Relaxed surfaces of BiReNbO6 (Pna21)

Miller indices refer to the conventional cell with roughly a = 11.0 Å, b = 5.5 Å, c = 7.6 Å. A slab's termination, or an adsorbate's site, needn't be the most stable one. Unless it was free, the lattice is the bulk crystal's, which may come from another functional.

A (110) slab (12 Bi, 12 Nb, 72 O and 12 Re atoms, net moment 4 μB), relaxed in r2SCAN:
108
Lattice="7.6088 0 0 0 12.5253 0 0 0 29.1299" pbc="T T F"
Bi 1.898 4.48 7.569
O 7.025 1.219 7.807
Bi 5.692 11.938 7.859
O 4.204 1.13 7.985
O 5.752 9.209 8.173
O 3.955 4.151 8.429
O 7.463 4.198 8.458
O 1.899 2.604 8.592
O 0.135 11.012 8.64
O 3.705 10.969 8.814
Re 3.936 8.955 8.877
O 4.138 7.03 8.957
O 1.912 8.793 9.038
Nb 7.576 8.95 8.964
Nb 7.54 2.251 9.19
Re 3.827 2.373 9.231
O 7.335 7.118 9.16
O 1.913 5.497 9.439
O 5.735 2.375 9.974
Re 0.022 5.408 10.067
Nb 3.883 5.537 10.091
O 5.738 11.894 10.051
O 0.52 0.912 10.468
O 3.419 0.937 10.575
O 5.727 5.234 10.581
Re 0.03 11.524 10.572
Nb 3.722 11.645 10.671
O 4.006 9.365 10.751
O 7.3 9.461 10.764
O 3.551 3.607 10.934
O 0.27 3.631 10.999
O 1.893 10.979 11.124
O 3.429 6.427 11.695
O 0.409 6.46 11.718
Bi 1.979 8.769 11.756
Bi 5.706 3.28 12.003
Bi 1.89 2.318 12.199
O 4.288 11.453 12.526
O 7.199 11.66 12.516
Bi 5.658 9.423 12.742
O 5.702 7.062 13.191
O 4.107 1.932 13.302
O 7.357 1.962 13.356
Nb 7.553 6.513 13.524
O 0.3 8.654 13.544
O 3.526 8.651 13.471
O 1.916 0.303 13.603
Re 3.826 6.607 13.636
O 4.224 4.697 13.864
O 7.224 4.745 13.959
Nb 0.025 0.006 14.12
Re 3.838 0.118 14.122
O 1.892 6.33 14.151
O 1.921 3.218 14.367
O 5.725 0.007 14.763
Re 0.033 3.108 15.008
Nb 3.829 3.219 15.01
O 5.696 9.421 14.979
O 3.419 11.006 15.171
O 0.419 11.054 15.265
O 5.72 2.922 15.527
Re 0.022 9.143 15.493
O 4.105 7.097 15.586
Nb 3.748 9.237 15.606
O 7.331 7.099 15.658
O 0.302 1.293 15.827
O 3.552 1.264 15.774
O 1.897 8.689 15.939
Bi 1.854 6.327 16.388
O 3.395 4.091 16.614
O 0.484 4.298 16.604
Bi 5.694 0.907 16.931
Bi 1.902 12.471 17.127
Bi 5.783 6.982 17.374
O 4.213 9.29 17.412
O 7.234 9.324 17.435
O 5.698 4.771 18.006
O 4.075 12.12 18.131
O 7.356 12.144 18.196
O 3.496 6.289 18.366
O 0.202 6.385 18.379
Nb 7.526 4.105 18.459
O 1.923 10.517 18.549
O 7.224 2.288 18.555
Re 3.835 4.226 18.558
O 4.324 2.314 18.662
Nb 0.078 10.213 19.039
O 1.934 3.856 19.079
Re 3.826 10.342 19.063
O 1.931 0.851 19.156
O 5.717 10.253 19.691
Re 0.023 0.852 19.899
Nb 3.735 0.974 19.94
O 3.531 8.633 19.97
O 5.716 6.958 20.092
Nb 3.771 6.8 20.166
O 0.334 8.72 20.173
O 7.509 4.782 20.316
Re 0.131 6.796 20.253
O 5.704 0.621 20.538
O 3.939 4.738 20.49
O 0.15 11.599 20.701
O 3.659 11.552 20.672
O 1.948 6.541 20.957
O 0.4 2.095 21.145
O 3.221 2.007 21.323
Bi 1.887 3.813 21.271
Bi 5.703 11.271 21.561

A (110) slab (12 Bi, 12 Nb, 72 O and 12 Re atoms), relaxed in r2SCAN:
108
Lattice="7.6088 0 0 0 12.5253 0 0 0 30.2283" pbc="T T F"
O 0.648 6.304 7.348
Bi 1.85 2.24 8.159
Bi 5.854 9.237 8.417
O 6.882 11.48 8.376
O 5.745 6.997 8.684
O 3.919 1.954 8.977
Nb 0.171 6.468 8.994
O 1.918 0.253 9.088
O 7.478 1.87 9.092
O 0.192 8.628 9.205
O 3.726 8.663 9.243
O 4.228 4.754 9.409
Re 3.963 6.674 9.443
O 7.366 4.727 9.595
Nb 7.405 12.458 9.76
O 2 6.387 9.869
Re 3.67 0.252 9.974
O 1.929 3.208 10.038
O 5.612 0.11 10.536
Nb 3.938 3.358 10.595
O 5.741 9.515 10.566
Re 0.035 3.155 10.686
O 3.358 11.069 10.844
O 0.434 11.143 11.009
Re 0.012 9.15 11.14
O 5.737 2.967 11.181
Nb 3.718 9.273 11.19
O 4.106 7.149 11.285
O 7.361 7.164 11.386
O 3.577 1.376 11.495
O 0.229 1.329 11.63
O 1.902 8.745 11.583
Bi 1.748 6.405 12.122
O 3.453 4.188 12.198
O 0.45 4.317 12.272
Bi 5.757 1.05 12.638
Bi 1.728 12.428 12.8
O 4.256 9.29 13.027
O 7.211 9.349 13.081
Bi 5.797 7 13.192
O 5.718 4.756 13.697
O 4.087 12.148 13.864
O 7.338 12.157 13.877
O 3.556 6.316 14.139
O 0.236 6.385 14.102
Nb 7.591 4.177 14.169
Re 3.816 4.327 14.158
O 1.873 10.516 14.164
O 4.207 2.378 14.353
O 7.181 2.387 14.469
O 1.904 4.007 14.634
Re 3.81 10.34 14.649
Nb 7.582 10.159 14.727
O 1.879 0.877 14.901
O 5.684 10.223 15.327
Nb 3.777 0.942 15.502
Re 0.006 0.761 15.579
O 5.709 7.093 15.594
O 3.377 8.714 15.759
O 0.402 8.723 15.875
O 5.677 0.584 16.065
O 4.04 4.716 16.126
O 7.36 4.784 16.089
Re 0.012 6.774 16.07
Nb 3.787 6.923 16.06
O 0.282 11.478 16.365
O 3.534 11.469 16.351
O 1.913 6.345 16.531
Bi 1.992 4.101 17.037
O 3.407 1.752 17.147
O 0.452 1.81 17.202
Bi 5.532 11.198 17.428
Bi 1.953 10.051 17.59
O 4.254 6.783 17.956
O 7.258 6.913 18.03
Bi 5.552 4.695 18.107
O 5.707 2.356 18.645
O 4.033 9.771 18.598
O 7.381 9.725 18.733
O 3.557 3.937 18.842
O 0.302 3.952 18.943
Nb 7.522 1.828 19.038
O 1.933 8.134 19.047
Re 3.816 1.95 19.088
O 4.238 12.483 19.219
O 7.163 0.032 19.384
Re 3.84 7.945 19.542
Nb 0.133 7.743 19.633
O 1.937 1.586 19.662
O 1.808 10.991 19.692
O 5.734 7.893 20.191
Re 7.475 10.849 20.255
O 5.804 4.714 20.359
Nb 3.601 11.168 20.468
O 3.562 6.373 20.634
Re 0.159 4.426 20.786
O 0.423 6.347 20.819
O 7.531 2.438 20.985
O 3.996 2.472 21.023
O 3.674 9.231 21.136
O 5.723 10.848 21.14
Nb 3.975 4.632 21.234
O 0.114 9.147 21.251
O 1.94 4.104 21.544
Bi 2.05 1.864 21.811
O 3.077 12.146 21.852
Bi 5.655 8.861 22.069
O 4.453 4.797 22.88

A (210) slab (12 Bi, 12 Nb, 72 O and 12 Re atoms), relaxed in r2SCAN:
108
Lattice="7.6088 0 0 0 15.6284 0 0 0 25.9973" pbc="T T F"
O 4.126 5.359 7.392
O 5.77 7.704 7.379
O 1.941 3.634 7.504
O 7.338 5.375 7.612
Re 0.038 3.454 7.882
Re 3.923 7.209 7.935
Bi 5.725 10.364 7.935
Nb 7.569 7.16 8.016
Nb 3.692 3.663 8.147
O 1.911 7.005 8.063
O 5.665 3.081 8.251
O 0.297 1.579 8.443
O 3.532 1.602 8.419
O 0.128 9.273 8.41
O 3.702 9.17 8.466
O 7.092 12.117 8.494
O 4.36 12.179 8.531
Bi 1.871 0.191 8.941
Bi 5.554 1.024 9.264
O 4.039 7.088 9.841
O 1.949 13.071 9.824
O 3.397 4.144 9.908
O 7.327 7.115 9.904
O 4.091 14.817 9.903
O 0.582 4.195 10.007
O 5.71 9.648 9.999
O 7.372 14.759 10.022
Nb 7.604 12.741 10.095
Re 3.808 12.832 10.109
Nb 3.69 9.2 10.445
Re 7.608 9.159 10.384
Bi 1.894 6.107 10.63
O 1.872 8.565 10.689
O 3.381 10.991 10.781
O 5.669 12.622 10.827
O 0.38 10.998 10.953
O 1.92 0.174 11.215
O 4.347 1.624 11.164
O 7.208 1.664 11.309
O 5.744 4.095 11.417
Nb 7.588 3.467 11.596
Bi 5.649 6.513 11.721
Re 3.881 3.504 11.753
Re 0.042 15.41 11.904
Nb 3.807 15.486 11.943
O 1.938 3.059 12.142
O 3.554 13.506 12.099
O 4.264 8.461 12.192
O 0.286 13.457 12.245
O 3.557 5.457 12.271
O 0.342 5.59 12.289
O 7.161 8.592 12.296
O 5.715 15.11 12.357
Bi 1.874 11.724 12.93
Bi 5.679 12.801 13.067
O 1.911 9.415 13.641
O 3.357 0.304 13.701
O 4.146 3.307 13.708
O 7.362 3.44 13.727
O 0.46 0.436 13.806
O 4.09 11.068 13.752
O 5.742 5.837 13.856
O 7.358 11.019 13.899
Nb 0.002 9.039 14.054
Re 3.846 9.115 14.093
Re 0.076 5.393 14.245
Bi 1.845 2.383 14.277
Nb 3.784 5.429 14.402
O 1.94 4.802 14.58
O 3.404 7.233 14.688
O 0.543 7.272 14.833
O 5.725 8.722 14.783
O 4.184 13.527 15.045
O 1.865 11.903 15.17
O 7.186 13.534 15.217
O 5.676 0.331 15.308
Bi 5.699 2.789 15.367
Nb 7.494 15.325 15.552
Re 3.804 15.366 15.613
Re 0.003 11.693 15.888
Nb 3.8 11.784 15.902
O 4.386 4.702 15.99
O 3.568 9.766 15.975
O 1.905 14.877 15.998
O 3.522 1.782 16.093
O 7.201 4.753 16.089
O 0.287 9.708 16.094
O 0.235 1.808 16.156
O 5.753 11.454 16.173
Bi 1.75 7.873 16.733
Bi 5.676 8.706 17.056
O 0.556 12.346 17.467
O 3.287 12.408 17.504
O 7.506 15.355 17.531
O 4.101 7.318 17.554
O 7.336 7.294 17.579
O 3.932 15.252 17.588
O 1.861 5.815 17.747
Nb 7.497 5.234 17.85
O 5.715 1.891 17.934
Nb 3.764 1.736 17.981
Re 0.119 1.688 18.063
Re 3.842 5.443 18.116
Bi 1.92 14.161 18.063
O 3.533 3.522 18.386
O 5.746 5.263 18.493
O 1.965 1.192 18.619
O 0.321 3.538 18.606

A (010) slab (8 Bi, 8 Nb, 48 O and 8 Re atoms), relaxed in r2SCAN:
72
Lattice="7.6088 0 0 0 11.3032 0 0 0 25.4547" pbc="T T F"
O 3.727 0.286 7.578
O 0.26 0.432 7.589
O 5.809 9.631 7.731
O 3.306 3.321 8.132
O 0.422 3.317 8.193
Re 4.031 9.863 8.439
Nb 0.008 9.96 8.499
O 5.749 1.857 8.581
O 1.984 9.783 8.722
Nb 3.9 1.72 8.81
Re 0.044 1.709 8.923
Bi 1.888 4.777 8.895
Bi 5.77 6.257 8.918
O 4.204 8.021 9.384
O 7.436 8.391 9.489
O 1.938 1.362 9.609
O 7.378 5.192 10.032
O 4.027 10.964 10.014
O 7.317 11.104 9.962
O 4.146 5.4 10.082
O 1.815 6.957 10.543
O 4.227 2.283 10.796
O 7.253 2.305 10.752
O 1.917 4.017 10.924
Re 7.488 7.08 10.953
Bi 1.977 11.006 10.976
Nb 3.569 7.302 11.093
Re 3.829 4.059 11.616
Bi 5.628 0.681 11.731
O 5.613 7.247 11.726
Nb 7.564 3.939 11.81
O 0.314 8.689 12.078
O 5.7 4.192 12.155
O 3.313 8.773 12.193
O 0.217 5.816 12.532
O 3.5 5.856 12.601
O 0.217 0.165 12.927
O 3.5 0.205 12.857
O 3.313 3.121 13.266
O 5.7 9.844 13.303
O 0.315 3.038 13.38
Nb 7.564 9.591 13.648
O 5.613 1.596 13.733
Bi 5.628 6.333 13.728
Re 3.829 9.711 13.843
Nb 3.569 1.651 14.366
Re 7.488 1.428 14.506
Bi 1.977 5.355 14.482
O 1.917 9.669 14.535
O 4.227 7.935 14.663
O 7.253 7.956 14.707
O 1.815 1.306 14.916
O 4.027 5.313 15.445
O 7.378 10.844 15.426
O 4.146 11.051 15.376
O 7.317 5.453 15.497
O 1.938 7.014 15.85
O 7.436 2.74 15.97
O 4.204 2.369 16.075
Bi 5.77 0.606 16.54
Re 0.044 7.361 16.535
Nb 3.9 7.371 16.648
Bi 1.888 10.429 16.563
O 1.984 4.132 16.737
O 5.749 7.509 16.878
Re 4.031 4.211 17.02
Nb 0.008 4.309 16.96
O 0.422 8.969 17.266
O 3.306 8.973 17.326
O 5.809 3.979 17.728
O 3.727 5.938 17.88
O 0.26 6.084 17.87
